Relaxed structures: Fm-3m ScSe(100) on Im-3m W(100)

5 cells of ScSe(100) on 8 of W(100), with [031] along [01-1]; the film is strained by +3.6% and +3.6% in the plane and −0.9% along its normal. The learned potential PET-MAD placed the film on the substrate, for up to three pairs of terminations. DFT then relaxed up to 6 Å on each side of the interface, with the rest of the substrate held and the rest of the film rigid, and the same atoms of each slab alone.

The interface (25 Sc, 25 Se and 64 W atoms), relaxed in r2SCAN+rVV10:
114
Lattice="6.3177 6.3177 0 -6.3177 6.3177 0 0 0 38.4" pbc="T T F"
W -1.573 1.579 7.296
W -4.732 4.738 7.296
W -1.573 4.738 7.296
W 1.586 4.738 7.296
W -4.732 7.897 7.296
W -1.573 7.897 7.296
W 1.586 7.897 7.296
W -1.573 11.055 7.296
W -3.156 3.159 8.691
W 0.002 3.159 8.691
W -6.315 6.318 8.691
W -3.156 6.318 8.691
W 0.002 6.318 8.691
W 3.161 6.318 8.691
W -3.156 9.477 8.691
W 0.002 9.477 8.691
W -1.579 1.579 10.342
W 1.58 1.579 10.342
W -4.738 4.738 10.342
W -1.579 4.738 10.342
W 1.58 4.738 10.342
W 4.739 4.738 10.342
W -1.579 7.897 10.342
W 1.58 7.897 10.342
W 0 0 11.885
W -3.159 3.159 11.885
W 0 3.159 11.885
W 3.159 3.159 11.885
W -3.159 6.318 11.885
W 0 6.318 11.885
W 3.159 6.318 11.885
W 0 9.476 11.885
W -1.579 1.58 13.493
W 1.581 1.586 13.492
W -4.738 4.739 13.49
W -1.585 4.741 13.492
W 1.579 4.739 13.49
W -1.579 7.898 13.49
W 1.577 7.892 13.492
W -1.574 11.054 13.492
W -0.01 3.174 15.048
W 3.164 3.165 15.036
W -6.303 6.328 15.048
W -3.164 6.324 15.036
W -0.005 6.313 15.036
W 3.169 6.304 15.047
W 0.005 9.472 15.036
W 3.144 9.467 15.048
W -1.579 1.581 16.625
W 1.574 1.645 16.67
W -4.739 4.739 16.659
W -1.644 4.734 16.67
W 1.579 4.739 16.659
W 1.585 7.834 16.67
W -1.58 7.898 16.657
W -1.515 11.062 16.67
W 3.199 3.239 18.14
W -0.04 6.241 18.139
W -3.238 6.359 18.139
W 0.079 9.438 18.14
W 0.076 0.147 18.2
W -0.145 3.236 18.2
W 3.304 6.244 18.199
W 3.083 9.333 18.199
Se -1.579 1.582 19.915
Sc -1.58 7.899 20.018
Sc 1.466 2.478 20.288
Sc -2.475 4.628 20.287
Se 3.123 4.577 20.318
Se 0.035 4.906 20.319
Se -4.573 6.286 20.319
Sc 1.692 7.005 20.287
Se 1.415 9.515 20.318
Sc -0.684 11.171 20.287
Sc -1.58 1.584 22.9
Sc 3.506 3.977 22.932
Sc -0.348 5.511 22.931
Sc -3.971 6.669 22.931
Se -1.58 7.903 22.869
Sc 0.812 9.133 22.931
Se 0.932 2.821 22.97
Se -2.816 4.096 22.97
Se 2.227 6.665 22.97
Se -0.343 11.708 22.97
Se -1.579 1.585 25.643
Sc 0.948 2.849 25.643
Sc -2.843 4.112 25.643
Se 3.475 4.112 25.643
Se -0.316 5.376 25.643
Se -4.106 6.639 25.643
Sc 2.211 6.639 25.643
Sc -1.579 7.903 25.643
Se 0.948 9.166 25.643
Sc -0.316 11.693 25.643
Se 0.947 2.842 28.277
Se -2.844 4.106 28.277
Se 2.211 6.633 28.277
Se -1.58 7.896 28.277
Se -0.317 11.687 28.277
Sc -1.577 1.58 28.384
Sc 3.477 4.107 28.384
Sc -0.313 5.371 28.384
Sc -4.104 6.635 28.384
Sc 0.95 9.162 28.384
Sc 0.946 2.842 30.829
Sc -2.845 4.106 30.829
Sc 2.209 6.633 30.829
Sc -1.581 7.897 30.829
Sc -0.318 11.687 30.829
Se 3.474 4.105 31.137
Se -0.316 5.368 31.137
Se -4.107 6.632 31.137
Se 4.738 7.896 31.137
Se 0.947 9.159 31.137

The strained slab of Fm-3m ScSe(100) alone (25 Sc and 25 Se atoms), relaxed in r2SCAN+rVV10:
50
Lattice="6.3177 6.3177 0 -6.3177 6.3177 0 0 0 25.6" pbc="T T F"
Se -1.572 1.592 7.215
Se 3.481 4.12 7.216
Se -0.309 5.384 7.215
Se -4.1 6.647 7.215
Se 0.954 9.174 7.215
Sc 0.952 2.858 7.596
Sc -2.836 4.119 7.596
Sc 2.218 6.649 7.596
Sc -1.574 7.908 7.595
Sc -0.308 11.699 7.596
Sc -1.573 1.598 9.981
Sc 3.483 4.123 9.982
Sc -0.311 5.384 9.981
Sc -4.099 6.646 9.981
Sc 0.959 9.176 9.981
Se 0.956 2.858 10.161
Se -2.835 4.122 10.162
Se 2.218 6.649 10.161
Se -1.571 7.913 10.161
Se -0.309 11.704 10.161
Se -1.571 1.599 12.807
Sc 0.956 2.863 12.807
Sc -2.834 4.126 12.807
Se 3.483 4.126 12.807
Se -0.307 5.39 12.807
Se -4.098 6.653 12.807
Sc 2.22 6.653 12.807
Sc -1.571 7.917 12.807
Se 0.956 9.181 12.807
Sc -0.307 11.708 12.807
Se 0.955 2.857 15.441
Se -2.835 4.12 15.441
Se 2.219 6.647 15.441
Se -1.572 7.911 15.441
Se -0.308 11.701 15.441
Sc -1.569 1.595 15.548
Sc 3.486 4.122 15.548
Sc -0.305 5.385 15.548
Sc -4.096 6.649 15.548
Sc 0.958 9.176 15.548
Sc 0.954 2.857 17.993
Sc -2.836 4.12 17.993
Sc 2.218 6.647 17.993
Sc -1.573 7.911 17.993
Sc -0.309 11.702 17.993
Se -1.571 1.592 18.301
Se 3.483 4.119 18.301
Se -0.308 5.383 18.301
Se -4.098 6.646 18.301
Se 0.956 9.173 18.301
